Relaxed structures: La8Sn5P

In La8Sn5P, one Sn atom in 10 (site 1 of 2) was replaced by Sb or Pb. All runs used one cell of 28 atoms, in which the atoms and the lattice relaxed.

La8Sn5P (I-4), relaxed in r2SCAN+SOC:
{"group": "I-4", "cell": {"a": 9.687, "c": 9.766}, "sites": [["La", "8g", 0.0679, 0.8048, 0.3016], ["La", "8g", 0.0706, 0.6787, 0.9457], ["P", "2c", 0, 0.5, 0.25], ["Sn", "2a", 0, 0, 0], ["Sn", "8g", 0.1231, 0.7514, 0.6254]]}

La8Sn5P (I-4), relaxed in HSE06:
{"group": "I-4", "cell": {"a": 9.666, "c": 9.767}, "sites": [["La", "8g", 0.0669, 0.8036, 0.3021], ["La", "8g", 0.0705, 0.6795, 0.9447], ["P", "2c", 0, 0.5, 0.25], ["Sn", "2a", 0, 0, 0], ["Sn", "8g", 0.1229, 0.7513, 0.6252]]}

Sb substituting for Sn (site 1 of 2) in La8Sn5P (I-4), 1 in 10, relaxed in r2SCAN:
{"group": "P-4", "cell": {"a": 9.681, "c": 9.755}, "sites": [["La", "4h", 0.0686, 0.8038, 0.3022], ["La", "4h", 0.0725, 0.679, 0.945], ["La", "4h", 0.178, 0.43, 0.5535], ["La", "4h", 0.3047, 0.4325, 0.1987], ["P", "2g", 0, 0.5, 0.2526], ["Sb", "1a", 0, 0, 0], ["Sn", "1d", 0.5, 0.5, 0.5], ["Sn", "4h", 0.1232, 0.7525, 0.626], ["Sn", "4h", 0.2499, 0.3767, 0.875]]}

Sb substituting for Sn (site 1 of 2) in La8Sn5P (I-4), 1 in 10, relaxed in PBEsol:
{"group": "P-4", "cell": {"a": 9.526, "c": 9.522}, "sites": [["La", "4h", 0.0709, 0.8049, 0.2985], ["La", "4h", 0.0717, 0.6761, 0.9508], ["La", "4h", 0.1742, 0.4304, 0.547], ["La", "4h", 0.3054, 0.4298, 0.2009], ["P", "2g", 0, 0.5, 0.2508], ["Sb", "1a", 0, 0, 0], ["Sn", "1d", 0.5, 0.5, 0.5], ["Sn", "4h", 0.1215, 0.7534, 0.627], ["Sn", "4h", 0.2512, 0.3787, 0.8728]]}

Sb substituting for Sn (site 1 of 2) in La8Sn5P (I-4), 1 in 10, relaxed in r2SCAN+SOC:
{"group": "P-4", "cell": {"a": 9.679, "c": 9.753}, "sites": [["La", "4h", 0.0686, 0.8038, 0.3023], ["La", "4h", 0.0725, 0.679, 0.9452], ["La", "4h", 0.178, 0.43, 0.5534], ["La", "4h", 0.3046, 0.4325, 0.1986], ["P", "2g", 0, 0.5, 0.2526], ["Sb", "1a", 0, 0, 0], ["Sn", "1d", 0.5, 0.5, 0.5], ["Sn", "4h", 0.1231, 0.7524, 0.626], ["Sn", "4h", 0.2499, 0.3767, 0.8749]]}

Sb substituting for Sn (site 1 of 2) in La8Sn5P (I-4), 1 in 10, relaxed in HSE06:
{"group": "P-4", "cell": {"a": 9.655, "c": 9.753}, "sites": [["La", "4h", 0.0677, 0.8027, 0.3023], ["La", "4h", 0.0722, 0.6803, 0.9442], ["La", "4h", 0.1789, 0.4299, 0.5542], ["La", "4h", 0.3035, 0.4334, 0.1981], ["P", "2g", 0, 0.5, 0.2531], ["Sb", "1a", 0, 0, 0], ["Sn", "1d", 0.5, 0.5, 0.5], ["Sn", "4h", 0.1229, 0.7523, 0.6257], ["Sn", "4h", 0.2499, 0.3771, 0.875]]}

Pb substituting for Sn (site 1 of 2) in La8Sn5P (I-4), 1 in 10, relaxed in r2SCAN:
{"group": "P-4", "cell": {"a": 9.694, "c": 9.779}, "sites": [["La", "4h", 0.0682, 0.804, 0.3032], ["La", "4h", 0.0709, 0.6769, 0.9456], ["La", "4h", 0.1787, 0.4295, 0.5548], ["La", "4h", 0.3048, 0.432, 0.1984], ["P", "2g", 0, 0.5, 0.2502], ["Pb", "1a", 0, 0, 0], ["Sn", "1d", 0.5, 0.5, 0.5], ["Sn", "4h", 0.123, 0.7514, 0.626], ["Sn", "4h", 0.2516, 0.3766, 0.8747]]}

Pb substituting for Sn (site 1 of 2) in La8Sn5P (I-4), 1 in 10, relaxed in PBEsol:
{"group": "P-4", "cell": {"a": 9.536, "c": 9.55}, "sites": [["La", "4h", 0.0704, 0.6724, 0.9518], ["La", "4h", 0.0712, 0.8045, 0.301], ["La", "4h", 0.1748, 0.4298, 0.5487], ["La", "4h", 0.3054, 0.429, 0.2011], ["P", "2g", 0, 0.5, 0.2505], ["Pb", "1a", 0, 0, 0], ["Sn", "1d", 0.5, 0.5, 0.5], ["Sn", "4h", 0.1212, 0.7525, 0.6281], ["Sn", "4h", 0.2529, 0.3781, 0.8729]]}

Pb substituting for Sn (site 1 of 2) in La8Sn5P (I-4), 1 in 10, relaxed in r2SCAN+SOC:
{"group": "P-4", "cell": {"a": 9.689, "c": 9.777}, "sites": [["La", "4h", 0.0683, 0.8039, 0.3032], ["La", "4h", 0.071, 0.6773, 0.9456], ["La", "4h", 0.1788, 0.4295, 0.5547], ["La", "4h", 0.3047, 0.432, 0.1984], ["P", "2g", 0, 0.5, 0.2501], ["Pb", "1a", 0, 0, 0], ["Sn", "1d", 0.5, 0.5, 0.5], ["Sn", "4h", 0.1229, 0.7514, 0.626], ["Sn", "4h", 0.2514, 0.3766, 0.8747]]}

Pb substituting for Sn (site 1 of 2) in La8Sn5P (I-4), 1 in 10, relaxed in HSE06:
{"group": "P-4", "cell": {"a": 9.671, "c": 9.78}, "sites": [["La", "4h", 0.0672, 0.8027, 0.3038], ["La", "4h", 0.0708, 0.6779, 0.9446], ["La", "4h", 0.1797, 0.4295, 0.5557], ["La", "4h", 0.3036, 0.433, 0.198], ["P", "2g", 0, 0.5, 0.2502], ["Pb", "1a", 0, 0, 0], ["Sn", "1d", 0.5, 0.5, 0.5], ["Sn", "4h", 0.1227, 0.7512, 0.6258], ["Sn", "4h", 0.2515, 0.3768, 0.8749]]}
